Relaxed structures: Cmcm KCuO2(010) on P-421m BaTe3(100)

3 cells of KCuO2(010) on 2 of BaTe3(100), with [100] along [001]; the film is strained by +2.9% and −1.7% in the plane and −0.2% along its normal. The learned potential PET-MAD placed the film on the substrate, for up to three pairs of terminations. DFT then relaxed up to 6 Å on each side of the interface, with the rest of the substrate held and the rest of the film rigid, and the same atoms of each slab alone.

The interface (12 Ba, 24 Cu, 24 K, 48 O and 36 Te atoms), relaxed in r2SCAN+rVV10:
144
Lattice="4.4264 0 0 0 15.9417 0 0 0 61.44" pbc="T T F"
Te 2.178 1.982 6.951
Te 2.178 9.953 6.951
Te 3.931 0.34 8.389
Te 3.931 8.311 8.389
Ba 0.004 3.974 8.951
Ba 0.004 11.945 8.951
Te 2.253 6.573 10.012
Te 2.253 14.544 10.012
Te 2.222 2.357 11.077
Te 2.222 10.328 11.077
Ba 0 0 12.627
Te 0.537 3.985 12.627
Ba 0 7.971 12.627
Te 0.537 11.956 12.627
Te 2.197 5.586 14.227
Te 2.197 13.557 14.227
Te 2.229 1.601 15.011
Te 2.229 9.572 15.011
Te 3.889 0 16.612
Ba 0 3.985 16.612
Te 3.889 7.971 16.612
Ba 0 11.956 16.612
Te 2.229 6.37 18.213
Te 2.229 14.341 18.213
Te 2.197 2.385 18.997
Te 2.197 10.356 18.997
Ba 0 0 20.597
Te 0.537 3.985 20.597
Ba 0 7.971 20.597
Te 0.537 11.956 20.597
Te 2.197 5.586 22.198
Te 2.197 13.557 22.198
Te 2.229 1.601 22.982
Te 2.229 9.572 22.982
Te 3.889 0 24.583
Ba 0 3.985 24.583
Te 3.889 7.971 24.583
Ba 0 11.956 24.583
Te 2.215 6.346 26.124
Te 2.235 14.304 26.143
Te 2.196 2.569 27.204
Te 2.166 10.612 27.243
Ba 0.001 7.97 28.236
Ba 0.02 15.872 28.29
Te 0.546 4.306 28.759
Te 0.502 12.297 28.886
Te 2.243 6.006 30.187
Te 2.22 13.902 30.404
K 0.369 10.855 32.888
K 0.409 0.085 32.999
K 0.244 5.314 32.972
O 2.559 9.435 33.843
O 2.608 1.402 33.882
O 2.464 4.1 33.89
O 2.47 6.706 33.865
O 2.591 12.037 33.858
O 2.63 14.75 33.87
Cu 2.527 8.075 35.04
Cu 2.612 0.101 35.14
Cu 2.544 2.755 35.079
Cu 2.486 5.415 35.134
Cu 2.575 10.729 35.109
Cu 2.603 13.385 35.056
O 2.585 1.452 36.339
O 2.515 4.06 36.336
O 2.518 6.782 36.314
O 2.557 9.375 36.302
O 2.587 12.081 36.312
O 2.607 14.679 36.326
K 0.338 2.758 37.371
K 0.325 8.076 37.351
K 0.38 13.379 37.363
K 2.568 0.099 38.589
K 2.568 5.413 38.589
K 2.568 10.727 38.589
O 0.355 1.408 39.631
O 0.356 4.105 39.632
O 0.355 6.722 39.631
O 0.356 9.419 39.632
O 0.355 12.036 39.631
O 0.356 14.733 39.632
Cu 0.355 2.756 40.841
Cu 0.355 8.07 40.841
Cu 0.355 13.384 40.841
Cu 0.355 0.1 40.892
Cu 0.355 5.414 40.892
Cu 0.355 10.728 40.892
O 0.355 1.448 42.102
O 0.356 4.065 42.101
O 0.355 6.762 42.102
O 0.356 9.379 42.101
O 0.355 12.076 42.102
O 0.356 14.693 42.101
K 2.569 2.756 43.144
K 2.569 8.07 43.144
K 2.569 13.384 43.144
K 0.355 0.099 44.371
K 0.355 5.413 44.371
K 0.355 10.727 44.371
O 2.568 1.408 45.414
O 2.569 4.105 45.414
O 2.568 6.722 45.414
O 2.569 9.419 45.414
O 2.568 12.036 45.414
O 2.569 14.733 45.414
Cu 2.568 2.756 46.623
Cu 2.568 8.07 46.623
Cu 2.568 13.384 46.623
Cu 2.568 0.1 46.674
Cu 2.568 5.414 46.674
Cu 2.568 10.728 46.674
O 2.568 1.448 47.884
O 2.569 4.065 47.884
O 2.568 6.762 47.884
O 2.569 9.379 47.884
O 2.568 12.076 47.884
O 2.569 14.693 47.884
K 0.355 2.756 48.927
K 0.355 8.07 48.927
K 0.355 13.384 48.927
K 2.573 0.098 50.153
K 2.573 5.411 50.153
K 2.573 10.725 50.153
O 0.352 1.401 51.185
O 0.356 4.112 51.185
O 0.352 6.715 51.185
O 0.356 9.426 51.185
O 0.352 12.029 51.185
O 0.356 14.74 51.185
Cu 0.356 0.1 52.447
Cu 0.357 2.757 52.38
Cu 0.356 5.414 52.447
Cu 0.357 8.071 52.38
Cu 0.356 10.728 52.447
Cu 0.357 13.385 52.38
O 0.357 1.452 53.642
O 0.361 4.061 53.643
O 0.357 6.766 53.642
O 0.361 9.376 53.643
O 0.357 12.08 53.642
O 0.361 14.689 53.643
K 2.573 2.758 54.497
K 2.573 8.072 54.497
K 2.573 13.386 54.497

The strained slab of Cmcm KCuO2(010) alone (24 Cu, 24 K and 48 O atoms), relaxed in r2SCAN+rVV10:
96
Lattice="4.4264 0 0 0 15.9417 0 0 0 34.56" pbc="T T F"
K 0.357 0.098 6.519
K 0.361 5.412 6.519
K 0.358 10.726 6.518
O 2.57 1.397 7.388
O 2.572 4.111 7.388
O 2.575 6.711 7.388
O 2.572 9.425 7.388
O 2.569 12.024 7.388
O 2.568 14.739 7.388
Cu 2.572 2.754 8.581
Cu 2.575 8.068 8.581
Cu 2.569 13.382 8.581
Cu 2.57 0.097 8.652
Cu 2.575 5.411 8.652
Cu 2.571 10.725 8.652
O 2.572 1.454 9.844
O 2.573 4.053 9.844
O 2.578 6.768 9.844
O 2.575 9.367 9.844
O 2.57 12.082 9.844
O 2.569 14.681 9.844
K 0.36 2.753 10.889
K 0.364 8.067 10.889
K 0.358 13.381 10.889
K 2.577 0.095 12.111
K 2.577 5.409 12.111
K 2.577 10.723 12.111
O 0.364 1.404 13.154
O 0.365 4.101 13.154
O 0.364 6.718 13.154
O 0.365 9.415 13.154
O 0.364 12.032 13.154
O 0.365 14.729 13.154
Cu 0.364 0.096 14.414
Cu 0.364 2.752 14.363
Cu 0.364 5.41 14.414
Cu 0.364 8.066 14.363
Cu 0.364 10.723 14.414
Cu 0.364 13.38 14.363
O 0.364 1.444 15.624
O 0.365 4.061 15.623
O 0.364 6.758 15.624
O 0.365 9.375 15.623
O 0.364 12.072 15.624
O 0.365 14.689 15.623
K 2.577 2.752 16.666
K 2.577 8.066 16.666
K 2.577 13.38 16.666
K 0.364 0.095 17.894
K 0.364 5.409 17.894
K 0.364 10.723 17.894
O 2.577 1.404 18.936
O 2.578 4.101 18.937
O 2.577 6.718 18.936
O 2.578 9.415 18.937
O 2.577 12.032 18.936
O 2.578 14.729 18.937
Cu 2.577 2.752 20.146
Cu 2.577 8.066 20.146
Cu 2.577 13.38 20.146
Cu 2.577 0.096 20.197
Cu 2.577 5.41 20.197
Cu 2.577 10.723 20.197
O 2.577 1.444 21.407
O 2.578 4.061 21.406
O 2.577 6.758 21.407
O 2.578 9.375 21.406
O 2.577 12.072 21.407
O 2.578 14.689 21.406
K 0.364 2.752 22.449
K 0.364 8.066 22.449
K 0.364 13.38 22.449
K 2.582 0.093 23.675
K 2.582 5.407 23.675
K 2.582 10.721 23.675
O 0.361 1.397 24.707
O 0.365 4.108 24.708
O 0.361 6.711 24.707
O 0.365 9.422 24.708
O 0.361 12.024 24.707
O 0.365 14.735 24.708
Cu 0.366 2.753 25.903
Cu 0.366 8.067 25.903
Cu 0.366 13.381 25.903
Cu 0.365 0.096 25.97
Cu 0.365 5.41 25.97
Cu 0.365 10.724 25.97
O 0.366 1.448 27.165
O 0.37 4.057 27.165
O 0.366 6.762 27.165
O 0.37 9.371 27.165
O 0.366 12.076 27.165
O 0.37 14.685 27.165
K 2.582 2.754 28.02
K 2.582 8.068 28.02
K 2.582 13.382 28.02
